Relaxed crystal structures

Ba2ScTeO6 (Fm-3m), relaxed in r2SCAN:
{"group": "Fm-3m", "cell": {"a": 8.328}, "sites": [["Te", "4a", 0, 0, 0], ["Sc", "4b", 0.5, 0.5, 0.5], ["Ba", "8c", 0.25, 0.25, 0.25], ["O", "24e", 0.247, 0, 0]]}

W4O11Te2 (I4/mmm), relaxed in r2SCAN:
{"group": "I4/mmm", "cell": {"a": 3.806, "c": 37.532}, "sites": [["W", "4e", 0, 0, 0.0495], ["W", "4e", 0, 0, 0.1517], ["Te", "4e", 0, 0, 0.2378], ["O", "2a", 0, 0, 0], ["O", "4e", 0, 0, 0.1053], ["O", "8g", 0, 0.5, 0.0517], ["O", "8g", 0, 0.5, 0.1594]]}

Ni2W4O11Te2 (I4/mmm), relaxed in r2SCAN:
{"group": "I4/mmm", "cell": {"a": 3.774, "c": 41.953}, "sites": [["W", "4e", 0, 0, 0.0444], ["W", "4e", 0, 0, 0.1357], ["Te", "4e", 0, 0, 0.2108], ["Ni", "4d", 0, 0.5, 0.25], ["O", "2a", 0, 0, 0], ["O", "4e", 0, 0, 0.0939], ["O", "8g", 0, 0.5, 0.0463], ["O", "8g", 0, 0.5, 0.1419]]}

Co2W4O11Te2 (I4/mmm), relaxed in r2SCAN:
{"group": "I4/mmm", "cell": {"a": 3.778, "c": 42.249}, "sites": [["W", "4e", 0, 0, 0.0441], ["W", "4e", 0, 0, 0.1347], ["Te", "4e", 0, 0, 0.2097], ["Co", "4d", 0, 0.5, 0.25], ["O", "2a", 0, 0, 0], ["O", "4e", 0, 0, 0.0933], ["O", "8g", 0, 0.5, 0.0459], ["O", "8g", 0, 0.5, 0.1409]]}

Cu2W4O11Te2 (I4/mmm), relaxed in r2SCAN:
{"group": "I4/mmm", "cell": {"a": 3.782, "c": 42.424}, "sites": [["W", "4e", 0, 0, 0.0439], ["W", "4e", 0, 0, 0.1341], ["Te", "4e", 0, 0, 0.2091], ["Cu", "4d", 0, 0.5, 0.25], ["O", "2a", 0, 0, 0], ["O", "4e", 0, 0, 0.0928], ["O", "8g", 0, 0.5, 0.0457], ["O", "8g", 0, 0.5, 0.14]]}

CuNiW4O11Te2 (I-4m2), relaxed in r2SCAN:
{"group": "I-4m2", "cell": {"a": 3.778, "c": 42.16}, "sites": [["W", "4e", 0, 0, 0.0442], ["W", "4e", 0, 0, 0.135], ["Te", "4e", 0, 0, 0.2102], ["Cu", "2c", 0, 0.5, 0.25], ["Ni", "2d", 0, 0.5, 0.75], ["O", "2a", 0, 0, 0], ["O", "4e", 0, 0, 0.0934], ["O", "4f", 0, 0.5, 0.046], ["O", "4f", 0, 0.5, 0.954], ["O", "4f", 0, 0.5, 0.141], ["O", "4f", 0, 0.5, 0.8588]]}

Cu2W4O11Te2 (Ccce), relaxed in r2SCAN:
{"group": "Ccce", "origin": 1, "cell": {"a": 5.344, "b": 42.596, "c": 5.341}, "sites": [["W", "8f", 0, 0.0437, 0], ["W", "8f", 0, 0.1336, 0], ["Te", "8f", 0, 0.2091, 0], ["Cu", "8h", 0.25, 0.25, 0.25], ["O", "4a", 0, 0, 0], ["O", "8f", 0, 0.0926, 0], ["O", "16i", 0.259, 0.0456, 0.241], ["O", "16i", 0.2503, 0.14, 0.2497]]}

Pd2W4O11Te2 (I4/mmm), relaxed in r2SCAN:
{"group": "I4/mmm", "cell": {"a": 3.791, "c": 43.016}, "sites": [["W", "4e", 0, 0, 0.0433], ["W", "4e", 0, 0, 0.1322], ["Te", "4e", 0, 0, 0.206], ["Pd", "4d", 0, 0.5, 0.25], ["O", "2a", 0, 0, 0], ["O", "4e", 0, 0, 0.0914], ["O", "8g", 0, 0.5, 0.0451], ["O", "8g", 0, 0.5, 0.138]]}

Fe2W4O11Te2 (Cmmm), relaxed in r2SCAN:
{"group": "Cmmm", "cell": {"a": 5.346, "b": 42.9, "c": 5.343}, "sites": [["Fe", "8m", 0.25, 0.25, 0.2308], ["W", "4i", 0, 0.0434, 0], ["W", "4i", 0, 0.1329, 0], ["W", "4j", 0, 0.3675, 0.5], ["W", "4j", 0, 0.4567, 0.5], ["O", "2a", 0, 0, 0], ["O", "2c", 0.5, 0, 0.5], ["O", "4i", 0, 0.0921, 0], ["O", "4j", 0, 0.4081, 0.5], ["O", "16r", 0.2494, 0.3608, 0.2505], ["O", "16r", 0.25, 0.0453, 0.25], ["Te", "4i", 0, 0.2058, 0], ["Te", "4j", 0, 0.2903, 0.5]]}

Cu2Ta2W2O11Te2 (I4/mmm), relaxed in r2SCAN:
{"group": "I4/mmm", "cell": {"a": 3.757, "c": 45.694}, "sites": [["Ta", "4e", 0, 0, 0.0413], ["W", "4e", 0, 0, 0.1321], ["Te", "4e", 0, 0, 0.2111], ["Cu", "4d", 0, 0.5, 0.25], ["O", "2a", 0, 0, 0], ["O", "4e", 0, 0, 0.095], ["O", "8g", 0, 0.5, 0.0494], ["O", "8g", 0, 0.5, 0.1407]]}

Cu2Ta2Re2O11Te2 (I4/mmm), relaxed in r2SCAN:
{"group": "I4/mmm", "cell": {"a": 3.753, "c": 44.44}, "sites": [["Ta", "4e", 0, 0, 0.0425], ["Re", "4e", 0, 0, 0.1383], ["Te", "4e", 0, 0, 0.2105], ["Cu", "4d", 0, 0.5, 0.25], ["O", "2a", 0, 0, 0], ["O", "4e", 0, 0, 0.1006], ["O", "8g", 0, 0.5, 0.0516], ["O", "8g", 0, 0.5, 0.145]]}

Cu2W4O11Te2 (Immm), relaxed in r2SCAN:
{"group": "Immm", "cell": {"a": 3.765, "b": 3.811, "c": 42.579}, "sites": [["W", "4i", 0, 0, 0.0436], ["W", "4j", 0.5, 0, 0.6078], ["Te", "4j", 0.5, 0, 0.2082], ["Cu", "4i", 0, 0, 0.2503], ["O", "2a", 0, 0, 0], ["O", "4j", 0.5, 0, 0.0451], ["O", "4j", 0.5, 0, 0.5481], ["O", "4i", 0, 0, 0.0944], ["O", "4i", 0, 0, 0.6011], ["O", "4j", 0.5, 0, 0.6473]]}

Cu2W4O11Te2 (Cmcm), relaxed in r2SCAN:
{"group": "Cmcm", "cell": {"a": 3.785, "b": 84.393, "c": 3.781}, "sites": [["W", "4c", 0, 0.0164, 0.25], ["W", "4c", 0, 0.062, 0.25], ["W", "4c", 0, 0.1062, 0.25], ["W", "4c", 0, 0.1513, 0.25], ["Te", "4c", 0, 0.1888, 0.25], ["Te", "4c", 0, 0.2697, 0.25], ["Cu", "4c", 0, 0.7095, 0.25], ["Cu", "4c", 0, 0.7905, 0.25], ["O", "4c", 0, 0.0371, 0.25], ["O", "4c", 0, 0.0839, 0.25], ["O", "4c", 0, 0.1305, 0.25], ["O", "4c", 0, 0.9897, 0.25], ["O", "4c", 0, 0.9394, 0.25], ["O", "4c", 0, 0.8932, 0.25], ["O", "4c", 0, 0.8459, 0.25], ["O", "4c", 0, 0.5148, 0.25], ["O", "4c", 0, 0.561, 0.25], ["O", "4c", 0, 0.607, 0.25], ["O", "4c", 0, 0.6543, 0.25]]}
